Relaxed structures from a DFT study of an adlayer of CN on Al-terminated RuAl(100)

They can include metastable forms and reference structures, such as a clean host or a free molecule. Learned potentials proposed many of the starting structures, and made any amorphous part.

A slab (Al48C12N12Ru36), relaxed in rev-vdW-DF2 with the first 48 atoms held:
108
Lattice="10.7907 0 0 -4.1503 9.9606 0 0 0 25" pbc="T T F"
Al 0 0 6
Al 4.15 0.83 6
Al 8.3 1.66 6
Al 1.66 2.49 6
Al 5.81 3.32 6
Al -0.83 4.15 6
Al 3.32 4.98 6
Al 7.471 5.81 6
Al 0.83 6.64 6
Al 4.98 7.471 6
Al -1.66 8.3 6
Al 2.49 9.131 6
Ru 2.075 0.415 7.496
Ru 6.225 1.245 7.496
Ru -0.415 2.075 7.496
Ru 3.735 2.905 7.496
Ru 7.886 3.735 7.496
Ru 1.245 4.565 7.496
Ru 5.395 5.395 7.496
Ru -1.245 6.225 7.496
Ru 2.905 7.056 7.496
Ru 7.055 7.886 7.496
Ru 0.415 8.716 7.496
Ru 4.565 9.546 7.496
Al 0 0 8.993
Al 4.15 0.83 8.993
Al 8.3 1.66 8.993
Al 1.66 2.49 8.993
Al 5.81 3.32 8.993
Al -0.83 4.15 8.993
Al 3.32 4.98 8.993
Al 7.471 5.81 8.993
Al 0.83 6.64 8.993
Al 4.98 7.471 8.993
Al -1.66 8.3 8.993
Al 2.49 9.131 8.993
Ru 2.075 0.415 10.489
Ru 6.225 1.245 10.489
Ru -0.415 2.075 10.489
Ru 3.735 2.905 10.489
Ru 7.886 3.735 10.489
Ru 1.245 4.565 10.489
Ru 5.395 5.395 10.489
Ru -1.245 6.225 10.489
Ru 2.905 7.056 10.489
Ru 7.055 7.886 10.489
Ru 0.415 8.716 10.489
Ru 4.565 9.546 10.489
Al -0.855 4.16 11.831
Al 0.02 0.025 11.93
Al 8.319 1.68 11.929
Al 1.656 2.462 11.937
Al 3.316 5.017 11.934
Al 4.117 0.809 11.959
Al 5.808 3.346 11.96
Al 7.487 5.789 11.966
Al 0.838 6.663 11.982
Al 4.97 7.433 11.952
Al -1.62 8.289 11.983
Al 2.458 9.1 11.958
Ru 6.229 1.243 13.38
Ru 3.663 2.942 13.414
Ru 7.071 7.881 13.391
Ru 4.574 9.535 13.366
Ru -0.408 2.144 13.539
Ru 1.194 4.56 13.453
Ru 0.385 8.714 13.613
Ru 2.012 0.432 13.67
Ru 7.91 3.711 13.749
Ru 5.396 5.381 13.663
Ru -1.178 6.088 13.733
Ru 2.927 7.088 13.701
C -0.706 4.096 14.038
Al 4.192 1.062 14.764
Al 8.3 1.501 14.821
Al 3.309 4.908 14.847
Al 5.684 3.149 14.896
Al 7.515 6.035 14.908
Al 5.159 7.671 14.943
Al -1.819 8.24 14.911
Al 2.616 9.33 14.921
Al 6.506 9.946 14.852
Al 0.881 6.656 15.034
N 0.056 3.632 15.15
Al 1.872 2.871 15.269
C 1.955 0.8 15.564
C 5.652 5.504 15.611
C 8.01 3.681 15.66
C 3.176 7.092 15.68
N 0.765 8.395 15.996
C 0.394 9.535 15.958
Al -0.926 4.916 16.255
N 2.783 4.186 16.548
C 7.703 0.735 16.569
N 1.919 1.421 16.606
N 6.261 5.805 16.611
C 5.8 8.702 16.586
C 5.49 2.727 16.797
N 8.411 3.878 16.788
N 3.444 7.044 16.843
C -1.947 7.968 16.856
N 6.254 9.751 16.885
C 0.765 5.942 16.985
N 2.968 9.797 17.055
C 2.965 4.12 17.735
N 0.152 5.391 17.831
N 5.267 2.289 17.857
N -2.046 7.531 17.936

A slab (Al48C13N13Ru36), relaxed in rev-vdW-DF2 with the first 48 atoms held:
110
Lattice="10.7907 0 0 -4.1503 9.9606 0 0 0 25" pbc="T T F"
Al 0 0 6
Al 4.15 0.83 6
Al 8.3 1.66 6
Al 1.66 2.49 6
Al 5.81 3.32 6
Al -0.83 4.15 6
Al 3.32 4.98 6
Al 7.471 5.81 6
Al 0.83 6.64 6
Al 4.98 7.471 6
Al -1.66 8.3 6
Al 2.49 9.131 6
Ru 2.075 0.415 7.496
Ru 6.225 1.245 7.496
Ru -0.415 2.075 7.496
Ru 3.735 2.905 7.496
Ru 7.886 3.735 7.496
Ru 1.245 4.565 7.496
Ru 5.395 5.395 7.496
Ru -1.245 6.225 7.496
Ru 2.905 7.056 7.496
Ru 7.055 7.886 7.496
Ru 0.415 8.716 7.496
Ru 4.565 9.546 7.496
Al 0 0 8.993
Al 4.15 0.83 8.993
Al 8.3 1.66 8.993
Al 1.66 2.49 8.993
Al 5.81 3.32 8.993
Al -0.83 4.15 8.993
Al 3.32 4.98 8.993
Al 7.471 5.81 8.993
Al 0.83 6.64 8.993
Al 4.98 7.471 8.993
Al -1.66 8.3 8.993
Al 2.49 9.131 8.993
Ru 2.075 0.415 10.489
Ru 6.225 1.245 10.489
Ru -0.415 2.075 10.489
Ru 3.735 2.905 10.489
Ru 7.886 3.735 10.489
Ru 1.245 4.565 10.489
Ru 5.395 5.395 10.489
Ru -1.245 6.225 10.489
Ru 2.905 7.056 10.489
Ru 7.055 7.886 10.489
Ru 0.415 8.716 10.489
Ru 4.565 9.546 10.489
Al 5.786 3.336 11.946
Al -4.137 9.957 11.927
Al 4.105 0.801 11.95
Al 8.294 1.666 11.958
Al 1.685 2.535 11.958
Al -0.811 4.165 11.981
Al 3.316 4.95 12.02
Al 7.478 5.829 11.953
Al 0.839 6.632 12.002
Al 4.973 7.448 11.954
Al -1.65 8.313 11.99
Al 2.47 9.119 11.979
Ru 6.145 1.287 13.445
Ru -0.39 2.038 13.435
Ru 7.868 3.752 13.415
Ru 7.056 7.919 13.444
Ru 4.577 9.529 13.395
Ru 5.4 5.383 13.459
Ru 2.008 0.586 13.595
Ru 1.272 4.548 13.625
Ru -1.275 6.226 13.646
Ru 0.403 8.742 13.588
Ru 2.952 7.062 13.679
Ru 3.784 2.625 13.792
Al 8.305 1.69 14.72
Al 5.961 3.394 14.907
Al -0.993 3.934 14.908
Al 7.359 5.859 14.896
Al 0.803 6.663 14.937
Al 5.114 7.483 14.926
Al -1.841 8.466 14.939
Al 2.662 9.326 14.936
Al 6.527 9.939 14.873
Al 3.56 4.835 14.999
C 2.598 1.63 15.141
C 0.461 9.293 15.394
C 1.303 4.229 15.491
C -1.064 6.116 15.605
C 2.668 7.124 15.626
N 2.537 1.74 16.445
C 7.88 0.852 16.517
Al 4.391 1.617 16.544
N 0.557 9.759 16.505
N 2.006 7.119 16.633
N 1.356 4.027 16.677
N -0.613 6.067 16.714
N 7.318 5.588 16.81
N -1.958 8.493 16.773
C -0.066 0.204 16.879
C -1.202 3.424 16.916
C 5.213 7.643 16.875
N 3.208 9.82 16.879
C 6.135 3.388 16.994
C 3.787 4.894 16.968
C 6.883 4.593 17.299
Al 1.021 2.367 17.415
N 5.558 2.493 17.657
N 0.308 0.699 17.879
N -0.752 3.088 17.949
N 5.391 7.861 18.009
C -1.914 8.468 17.954
N 3.89 4.873 18.13

A slab (Al48C13N13Ru36), relaxed in rev-vdW-DF2 with the first 48 atoms held:
110
Lattice="10.7907 0 0 -4.1503 9.9606 0 0 0 25" pbc="T T F"
Al 0 0 6
Al 4.15 0.83 6
Al 8.3 1.66 6
Al 1.66 2.49 6
Al 5.81 3.32 6
Al -0.83 4.15 6
Al 3.32 4.98 6
Al 7.471 5.81 6
Al 0.83 6.64 6
Al 4.98 7.471 6
Al -1.66 8.3 6
Al 2.49 9.131 6
Ru 2.075 0.415 7.496
Ru 6.225 1.245 7.496
Ru -0.415 2.075 7.496
Ru 3.735 2.905 7.496
Ru 7.886 3.735 7.496
Ru 1.245 4.565 7.496
Ru 5.395 5.395 7.496
Ru -1.245 6.225 7.496
Ru 2.905 7.056 7.496
Ru 7.055 7.886 7.496
Ru 0.415 8.716 7.496
Ru 4.565 9.546 7.496
Al 0 0 8.993
Al 4.15 0.83 8.993
Al 8.3 1.66 8.993
Al 1.66 2.49 8.993
Al 5.81 3.32 8.993
Al -0.83 4.15 8.993
Al 3.32 4.98 8.993
Al 7.471 5.81 8.993
Al 0.83 6.64 8.993
Al 4.98 7.471 8.993
Al -1.66 8.3 8.993
Al 2.49 9.131 8.993
Ru 2.075 0.415 10.489
Ru 6.225 1.245 10.489
Ru -0.415 2.075 10.489
Ru 3.735 2.905 10.489
Ru 7.886 3.735 10.489
Ru 1.245 4.565 10.489
Ru 5.395 5.395 10.489
Ru -1.245 6.225 10.489
Ru 2.905 7.056 10.489
Ru 7.055 7.886 10.489
Ru 0.415 8.716 10.489
Ru 4.565 9.546 10.489
Al 10.772 0.006 11.917
Al 1.692 2.497 11.924
Al -0.828 4.165 11.949
Al 4.212 0.796 11.971
Al 8.293 1.66 11.982
Al 5.766 3.294 11.983
Al 3.323 4.973 11.982
Al 7.454 5.84 11.966
Al 0.835 6.668 11.968
Al 4.975 7.457 11.969
Al -1.633 8.258 11.954
Al 2.49 9.143 12.004
Ru 2.081 0.377 13.399
Ru 7.881 3.772 13.389
Ru 4.631 9.567 13.432
Ru -0.29 2.087 13.51
Ru 1.251 4.548 13.512
Ru 5.353 5.379 13.496
Ru 7.066 7.909 13.465
Ru 6.207 1.275 13.607
Ru 3.71 2.769 13.556
Ru 0.425 8.678 13.6
Ru -1.274 6.229 13.679
Ru 2.949 7.073 13.672
C 3.007 1.232 14.76
Al 8.301 1.684 14.789
C 0.996 3.246 14.832
Al 5.938 3.446 14.853
Al -1.046 4.093 14.938
Al 3.387 4.847 14.941
Al 7.328 5.829 14.926
Al 0.904 6.549 14.923
Al 5.134 7.479 14.938
Al -1.828 8.404 14.931
Al 6.52 9.91 14.942
Al 2.791 9.277 14.959
C 0.565 8.957 15.456
N 0.855 2.32 15.628
C -0.993 6.288 15.629
C 2.809 7.008 15.657
N 3.48 1.687 15.837
Al 5.304 1.144 16.229
C 8.81 2.68 16.477
N -0.333 6.355 16.639
N 0.744 9.285 16.614
N 2.46 6.844 16.793
C 3.213 9.864 16.822
C 5.825 3.179 16.878
N -1.289 3.562 16.854
C 2.888 4.201 16.853
C 7.4 5.647 16.881
C 5.279 7.664 16.885
C -1.809 9.038 16.876
C 10.529 0.389 16.954
Al 1.801 1.749 17.19
N -1.725 9.933 17.628
N 5.511 2.445 17.749
N 2.414 3.486 17.656
N 7.558 0.481 17.826
N 0.088 1.038 17.868
N 7.39 5.381 18.017
N 5.441 7.905 18.015

A slab (Al48C13N13Ru36), relaxed in rev-vdW-DF2 with the first 48 atoms held:
110
Lattice="10.7907 0 0 -4.1503 9.9606 0 0 0 25" pbc="T T F"
Al 0 0 6
Al 4.15 0.83 6
Al 8.3 1.66 6
Al 1.66 2.49 6
Al 5.81 3.32 6
Al -0.83 4.15 6
Al 3.32 4.98 6
Al 7.471 5.81 6
Al 0.83 6.64 6
Al 4.98 7.471 6
Al -1.66 8.3 6
Al 2.49 9.131 6
Ru 2.075 0.415 7.496
Ru 6.225 1.245 7.496
Ru -0.415 2.075 7.496
Ru 3.735 2.905 7.496
Ru 7.886 3.735 7.496
Ru 1.245 4.565 7.496
Ru 5.395 5.395 7.496
Ru -1.245 6.225 7.496
Ru 2.905 7.056 7.496
Ru 7.055 7.886 7.496
Ru 0.415 8.716 7.496
Ru 4.565 9.546 7.496
Al 0 0 8.993
Al 4.15 0.83 8.993
Al 8.3 1.66 8.993
Al 1.66 2.49 8.993
Al 5.81 3.32 8.993
Al -0.83 4.15 8.993
Al 3.32 4.98 8.993
Al 7.471 5.81 8.993
Al 0.83 6.64 8.993
Al 4.98 7.471 8.993
Al -1.66 8.3 8.993
Al 2.49 9.131 8.993
Ru 2.075 0.415 10.489
Ru 6.225 1.245 10.489
Ru -0.415 2.075 10.489
Ru 3.735 2.905 10.489
Ru 7.886 3.735 10.489
Ru 1.245 4.565 10.489
Ru 5.395 5.395 10.489
Ru -1.245 6.225 10.489
Ru 2.905 7.056 10.489
Ru 7.055 7.886 10.489
Ru 0.415 8.716 10.489
Ru 4.565 9.546 10.489
Al 4.134 0.866 11.924
Al 1.679 2.539 11.937
Al 0.843 6.617 11.948
Al -1.692 8.318 11.941
Al 8.304 1.629 11.992
Al 5.797 3.276 11.982
Al -0.828 4.155 11.969
Al 3.316 4.981 11.992
Al 7.469 5.825 11.95
Al 4.991 7.494 11.99
Al 2.543 9.108 11.979
Al 6.61 9.935 11.973
Ru -0.333 2.041 13.436
Ru 7.856 3.737 13.443
Ru 0.384 8.753 13.399
Ru 6.173 1.175 13.534
Ru 5.407 5.379 13.452
Ru 7.118 7.923 13.492
Ru 2.088 0.625 13.594
Ru 3.719 2.847 13.592
Ru 1.256 4.583 13.559
Ru 4.527 9.54 13.633
Ru -1.284 6.224 13.652
Ru 2.955 7.047 13.672
Al 8.407 1.772 14.77
Al -0.928 3.981 14.85
Al 0.84 6.79 14.793
C 1.022 9.774 14.769
Al 5.882 3.32 14.902
Al 7.375 5.79 14.894
Al 5.183 7.462 14.922
Al -1.699 8.502 14.88
Al 6.617 9.95 14.888
C 2.894 1.754 15.024
Al 3.589 4.911 15.03
C 1.434 4.315 15.41
C 2.768 7.393 15.542
C -0.961 6.232 15.579
N 5.698 0.398 15.776
Al 3.33 9.493 15.932
N 2.955 1.839 16.326
N 1.64 4.153 16.593
N -0.275 6.407 16.561
N 2.613 7.862 16.657
C 8.281 1.37 16.788
N 3.963 5.147 16.849
N 7.322 5.358 16.779
C -1.055 8.861 16.808
C 0.304 0.25 16.869
C -0.91 3.548 16.882
C 5.461 7.737 16.866
Al 4.511 1.099 17.086
C 5.958 3.233 17.097
Al 1.381 2.456 17.241
C 6.752 4.462 17.311
N 7.976 0.604 17.634
N -0.435 9.428 17.63
N 0.816 0.754 17.807
N 5.47 2.414 17.91
N -0.372 3.167 17.858
N 5.785 8.059 17.943
C 4.077 5.263 18.02

A slab (Al48C13N13Ru36), relaxed in rev-vdW-DF2 with the first 48 atoms held:
110
Lattice="10.7907 0 0 -4.1503 9.9606 0 0 0 25" pbc="T T F"
Al 0 0 6
Al 4.15 0.83 6
Al 8.3 1.66 6
Al 1.66 2.49 6
Al 5.81 3.32 6
Al -0.83 4.15 6
Al 3.32 4.98 6
Al 7.471 5.81 6
Al 0.83 6.64 6
Al 4.98 7.471 6
Al -1.66 8.3 6
Al 2.49 9.131 6
Ru 2.075 0.415 7.496
Ru 6.225 1.245 7.496
Ru -0.415 2.075 7.496
Ru 3.735 2.905 7.496
Ru 7.886 3.735 7.496
Ru 1.245 4.565 7.496
Ru 5.395 5.395 7.496
Ru -1.245 6.225 7.496
Ru 2.905 7.056 7.496
Ru 7.055 7.886 7.496
Ru 0.415 8.716 7.496
Ru 4.565 9.546 7.496
Al 0 0 8.993
Al 4.15 0.83 8.993
Al 8.3 1.66 8.993
Al 1.66 2.49 8.993
Al 5.81 3.32 8.993
Al -0.83 4.15 8.993
Al 3.32 4.98 8.993
Al 7.471 5.81 8.993
Al 0.83 6.64 8.993
Al 4.98 7.471 8.993
Al -1.66 8.3 8.993
Al 2.49 9.131 8.993
Ru 2.075 0.415 10.489
Ru 6.225 1.245 10.489
Ru -0.415 2.075 10.489
Ru 3.735 2.905 10.489
Ru 7.886 3.735 10.489
Ru 1.245 4.565 10.489
Ru 5.395 5.395 10.489
Ru -1.245 6.225 10.489
Ru 2.905 7.056 10.489
Ru 7.055 7.886 10.489
Ru 0.415 8.716 10.489
Ru 4.565 9.546 10.489
Al -0.012 0.045 11.913
Al 4.186 0.801 11.931
Al 1.632 2.506 11.925
Al 4.924 7.478 11.949
Al -1.626 8.281 11.921
Al 8.299 1.68 11.997
Al 5.814 3.347 11.957
Al -0.868 4.147 11.965
Al 3.333 4.979 11.966
Al 7.504 5.769 11.967
Al 0.84 6.649 12.003
Al 2.477 9.09 11.967
Ru -0.402 2.057 13.428
Ru 7.045 7.931 13.375
Ru 2.166 0.497 13.548
Ru 3.655 2.81 13.466
Ru 1.204 4.534 13.536
Ru 5.462 5.482 13.537
Ru 0.325 8.707 13.514
Ru 6.224 1.201 13.567
Ru 7.834 3.747 13.592
Ru 2.965 6.98 13.586
Ru 4.561 9.533 13.597
Ru -1.273 6.155 13.687
Al 5.648 3.223 14.733
Al 0.058 0.075 14.787
Al 3.374 4.802 14.815
C 6.426 7.015 14.797
Al -1.814 8.24 14.788
Al 2.364 8.948 14.788
Al 8.387 1.743 14.918
C 2.948 1.768 14.938
Al 0.884 6.704 14.913
Al -0.879 3.908 14.99
C 1.406 4.074 15.344
C 5.968 0.925 15.413
C 4.506 9.18 15.448
C -1.699 6.008 15.535
N 5.974 6.33 15.759
Al -0.21 9.847 15.808
Al 7.213 4.81 15.855
Al 4.138 7.002 15.943
N 2.927 1.477 16.21
N 5.679 0.301 16.444
N 1.828 3.838 16.456
N -2.163 5.769 16.642
N 4.333 8.742 16.582
N -1.45 8.58 16.697
C 0.235 0.176 16.8
N 5.968 3.64 16.759
C 3.706 5.212 16.835
N 0.939 6.705 16.76
C 8.242 1.646 16.886
C -0.658 3.501 17.046
Al 1.558 2.233 17.32
C 5.366 3.079 17.628
N 0.726 0.597 17.783
N 3.869 5.925 17.762
C 0.953 6.727 17.944
C -1.353 8.508 17.889
N 8.079 1.645 18.041
N -0.033 3.154 17.981

A slab (Al48C13N13Ru36), relaxed in rev-vdW-DF2 with the first 48 atoms held:
110
Lattice="10.7907 0 0 -4.1503 9.9606 0 0 0 25" pbc="T T F"
Al 0 0 6
Al 4.15 0.83 6
Al 8.3 1.66 6
Al 1.66 2.49 6
Al 5.81 3.32 6
Al -0.83 4.15 6
Al 3.32 4.98 6
Al 7.471 5.81 6
Al 0.83 6.64 6
Al 4.98 7.471 6
Al -1.66 8.3 6
Al 2.49 9.131 6
Ru 2.075 0.415 7.496
Ru 6.225 1.245 7.496
Ru -0.415 2.075 7.496
Ru 3.735 2.905 7.496
Ru 7.886 3.735 7.496
Ru 1.245 4.565 7.496
Ru 5.395 5.395 7.496
Ru -1.245 6.225 7.496
Ru 2.905 7.056 7.496
Ru 7.055 7.886 7.496
Ru 0.415 8.716 7.496
Ru 4.565 9.546 7.496
Al 0 0 8.993
Al 4.15 0.83 8.993
Al 8.3 1.66 8.993
Al 1.66 2.49 8.993
Al 5.81 3.32 8.993
Al -0.83 4.15 8.993
Al 3.32 4.98 8.993
Al 7.471 5.81 8.993
Al 0.83 6.64 8.993
Al 4.98 7.471 8.993
Al -1.66 8.3 8.993
Al 2.49 9.131 8.993
Ru 2.075 0.415 10.489
Ru 6.225 1.245 10.489
Ru -0.415 2.075 10.489
Ru 3.735 2.905 10.489
Ru 7.886 3.735 10.489
Ru 1.245 4.565 10.489
Ru 5.395 5.395 10.489
Ru -1.245 6.225 10.489
Ru 2.905 7.056 10.489
Ru 7.055 7.886 10.489
Ru 0.415 8.716 10.489
Ru 4.565 9.546 10.489
Al 4.132 0.833 11.81
Al 3.341 4.97 11.931
Al 0.822 6.643 11.936
Al -1.683 8.291 11.948
Al 2.49 9.121 11.92
Al 0.016 0.035 11.987
Al 8.327 1.7 11.994
Al 1.659 2.46 11.958
Al 5.844 3.363 11.98
Al -0.891 4.139 12.003
Al 7.452 5.775 11.997
Al 4.996 7.456 11.957
Ru 6.143 1.268 13.436
Ru 3.775 2.813 13.441
Ru 4.556 9.534 13.439
Ru 1.243 4.509 13.465
Ru 5.334 5.381 13.516
Ru 7.063 7.902 13.492
Ru 0.362 8.825 13.481
Ru -0.361 2.114 13.606
Ru -1.274 6.213 13.598
Ru 2.913 7.044 13.606
Ru 2.123 0.499 13.753
Ru 7.9 3.691 13.759
C 4.18 0.839 14.064
Al 0.776 6.673 14.738
Al 2.492 9.219 14.722
Al 8.233 1.499 14.849
C 0.56 3.54 14.871
Al 3.313 4.852 14.868
Al 7.273 5.88 14.929
Al 5.054 7.477 14.935
Al -1.75 8.29 14.91
Al 6.506 9.826 14.902
Al 5.788 3.437 14.978
N 4.752 1.563 15.081
C 2.149 1.194 15.457
C -1.087 5.87 15.462
C 2.6 7.156 15.546
N -0.004 2.984 15.868
Al 8.964 3.855 16.129
N 1.838 7.253 16.49
C 7.301 0.82 16.592
N 2.464 1.619 16.572
N -0.89 5.548 16.616
C 2.657 4.556 16.79
N -1.225 8.505 16.774
C 10.739 0.116 16.907
Al 4.393 1.113 16.95
C 7.18 5.635 16.912
C 4.912 7.704 16.894
C 5.422 3.307 17.016
N 6.29 0.457 17.091
C -0.61 9.294 17.375
Al 0.918 2.484 17.505
N 2.039 4.037 17.639
N 0.327 0.66 17.874
N 4.908 2.705 17.889
N 7.055 5.273 18.02
N 4.808 7.971 18.026
C 9.304 3.259 18.073
N -0.532 3.053 18.722

A slab (Al48C13N13Ru36), relaxed in rev-vdW-DF2 with the first 48 atoms held:
110
Lattice="10.7907 0 0 -4.1503 9.9606 0 0 0 25" pbc="T T F"
Al 0 0 6
Al 4.15 0.83 6
Al 8.3 1.66 6
Al 1.66 2.49 6
Al 5.81 3.32 6
Al -0.83 4.15 6
Al 3.32 4.98 6
Al 7.471 5.81 6
Al 0.83 6.64 6
Al 4.98 7.471 6
Al -1.66 8.3 6
Al 2.49 9.131 6
Ru 2.075 0.415 7.496
Ru 6.225 1.245 7.496
Ru -0.415 2.075 7.496
Ru 3.735 2.905 7.496
Ru 7.886 3.735 7.496
Ru 1.245 4.565 7.496
Ru 5.395 5.395 7.496
Ru -1.245 6.225 7.496
Ru 2.905 7.056 7.496
Ru 7.055 7.886 7.496
Ru 0.415 8.716 7.496
Ru 4.565 9.546 7.496
Al 0 0 8.993
Al 4.15 0.83 8.993
Al 8.3 1.66 8.993
Al 1.66 2.49 8.993
Al 5.81 3.32 8.993
Al -0.83 4.15 8.993
Al 3.32 4.98 8.993
Al 7.471 5.81 8.993
Al 0.83 6.64 8.993
Al 4.98 7.471 8.993
Al -1.66 8.3 8.993
Al 2.49 9.131 8.993
Ru 2.075 0.415 10.489
Ru 6.225 1.245 10.489
Ru -0.415 2.075 10.489
Ru 3.735 2.905 10.489
Ru 7.886 3.735 10.489
Ru 1.245 4.565 10.489
Ru 5.395 5.395 10.489
Ru -1.245 6.225 10.489
Ru 2.905 7.056 10.489
Ru 7.055 7.886 10.489
Ru 0.415 8.716 10.489
Ru 4.565 9.546 10.489
Al 5.785 3.335 11.946
Al -4.136 9.956 11.928
Al 4.105 0.802 11.951
Al 8.294 1.665 11.958
Al 1.685 2.535 11.959
Al -0.811 4.165 11.98
Al 3.315 4.95 12.02
Al 7.478 5.83 11.953
Al 0.84 6.632 12.002
Al 4.975 7.449 11.955
Al -1.65 8.314 11.992
Al 2.471 9.118 11.979
Ru 6.146 1.287 13.444
Ru -0.389 2.036 13.435
Ru 7.866 3.751 13.413
Ru 7.06 7.919 13.448
Ru 4.578 9.53 13.396
Ru 5.399 5.382 13.458
Ru 2.01 0.586 13.598
Ru 1.271 4.551 13.626
Ru -1.274 6.228 13.643
Ru 0.404 8.743 13.588
Ru 2.953 7.063 13.678
Ru 3.782 2.628 13.79
Al 8.307 1.692 14.722
Al 5.958 3.391 14.908
Al -0.993 3.94 14.899
Al 7.359 5.856 14.891
Al 0.805 6.668 14.94
Al 5.117 7.482 14.925
Al 2.665 9.328 14.938
Al 6.528 9.937 14.873
Al 3.56 4.837 15
Al -1.839 8.47 14.957
C 2.601 1.637 15.14
C 0.465 9.3 15.389
C 1.301 4.237 15.493
C -1.067 6.135 15.602
C 2.672 7.128 15.625
N 2.532 1.743 16.446
C 7.88 0.857 16.519
N 0.56 9.764 16.502
Al 4.384 1.617 16.565
N 2.015 7.125 16.635
N 1.353 4.035 16.679
N -0.606 6.104 16.709
N 7.322 5.591 16.805
C -0.064 0.199 16.88
C -1.202 3.441 16.906
C 5.211 7.642 16.874
C -1.903 8.503 16.92
N 3.208 9.826 16.882
C 6.136 3.392 16.995
C 3.786 4.893 16.969
C 6.886 4.599 17.297
Al 1.015 2.374 17.414
N 5.558 2.501 17.662
N 0.294 0.711 17.876
N -0.76 3.101 17.942
N 5.381 7.861 18.008
N 3.888 4.868 18.131
N -1.906 8.531 18.085

A slab (Al48C13N13Ru36), relaxed in rev-vdW-DF2 with the first 48 atoms held:
110
Lattice="10.7907 0 0 -4.1503 9.9606 0 0 0 25" pbc="T T F"
Al 0 0 6
Al 4.15 0.83 6
Al 8.3 1.66 6
Al 1.66 2.49 6
Al 5.81 3.32 6
Al -0.83 4.15 6
Al 3.32 4.98 6
Al 7.471 5.81 6
Al 0.83 6.64 6
Al 4.98 7.471 6
Al -1.66 8.3 6
Al 2.49 9.131 6
Ru 2.075 0.415 7.496
Ru 6.225 1.245 7.496
Ru -0.415 2.075 7.496
Ru 3.735 2.905 7.496
Ru 7.886 3.735 7.496
Ru 1.245 4.565 7.496
Ru 5.395 5.395 7.496
Ru -1.245 6.225 7.496
Ru 2.905 7.056 7.496
Ru 7.055 7.886 7.496
Ru 0.415 8.716 7.496
Ru 4.565 9.546 7.496
Al 0 0 8.993
Al 4.15 0.83 8.993
Al 8.3 1.66 8.993
Al 1.66 2.49 8.993
Al 5.81 3.32 8.993
Al -0.83 4.15 8.993
Al 3.32 4.98 8.993
Al 7.471 5.81 8.993
Al 0.83 6.64 8.993
Al 4.98 7.471 8.993
Al -1.66 8.3 8.993
Al 2.49 9.131 8.993
Ru 2.075 0.415 10.489
Ru 6.225 1.245 10.489
Ru -0.415 2.075 10.489
Ru 3.735 2.905 10.489
Ru 7.886 3.735 10.489
Ru 1.245 4.565 10.489
Ru 5.395 5.395 10.489
Ru -1.245 6.225 10.489
Ru 2.905 7.056 10.489
Ru 7.055 7.886 10.489
Ru 0.415 8.716 10.489
Ru 4.565 9.546 10.489
Al 4.118 0.823 11.924
Al 5.829 3.315 11.917
Al 2.488 9.115 11.949
Al 0.044 0.026 11.983
Al 8.308 1.66 11.982
Al 1.598 2.525 11.971
Al -0.83 4.138 12.004
Al 3.293 5.023 11.954
Al 7.476 5.824 11.969
Al 0.825 6.613 11.968
Al 4.997 7.441 11.967
Al -1.663 8.308 11.982
Ru 3.729 2.943 13.399
Ru 7.819 3.714 13.432
Ru 4.57 9.508 13.389
Ru 6.1 1.234 13.51
Ru 5.385 5.372 13.465
Ru 7.097 7.902 13.497
Ru 0.409 8.734 13.512
Ru 2.1 0.552 13.557
Ru -0.397 2.045 13.607
Ru 1.234 4.603 13.6
Ru -1.29 6.208 13.672
Ru 2.934 7.052 13.679
C 4.813 0.076 14.831
Al 8.3 1.635 14.79
C 2.802 2.089 14.76
Al 5.931 3.37 14.943
Al 3.488 4.876 14.931
Al 7.317 5.801 14.938
Al 0.755 6.734 14.924
Al 5.123 7.452 14.926
Al -1.727 8.434 14.942
Al 2.704 9.188 14.936
Al 6.513 9.836 14.853
Al -1.131 4.004 14.957
C 1.094 4.324 15.456
N 4.955 1.002 15.628
C 2.653 6.992 15.629
C -1.15 6.272 15.657
N 2.329 1.634 15.837
Al 0.505 2.177 16.229
C 7.789 0.637 16.477
N 0.915 3.996 16.615
N 1.992 6.924 16.639
C 9.237 3.416 16.819
N -0.801 6.435 16.793
C -0.015 0.143 16.879
C 3.469 4.243 16.876
C 7.172 5.616 16.885
C 5.05 7.634 16.88
C -1.229 9.08 16.854
N 2.946 9.717 16.853
C 6.071 2.931 16.954
Al 4.009 1.571 17.191
N 3.384 3.348 17.628
N 0.298 0.877 17.749
N -0.755 9.795 17.656
N 9.039 2.837 17.822
N 5.721 2.282 17.869
N 7.01 5.374 18.015
N 5.061 7.901 18.017
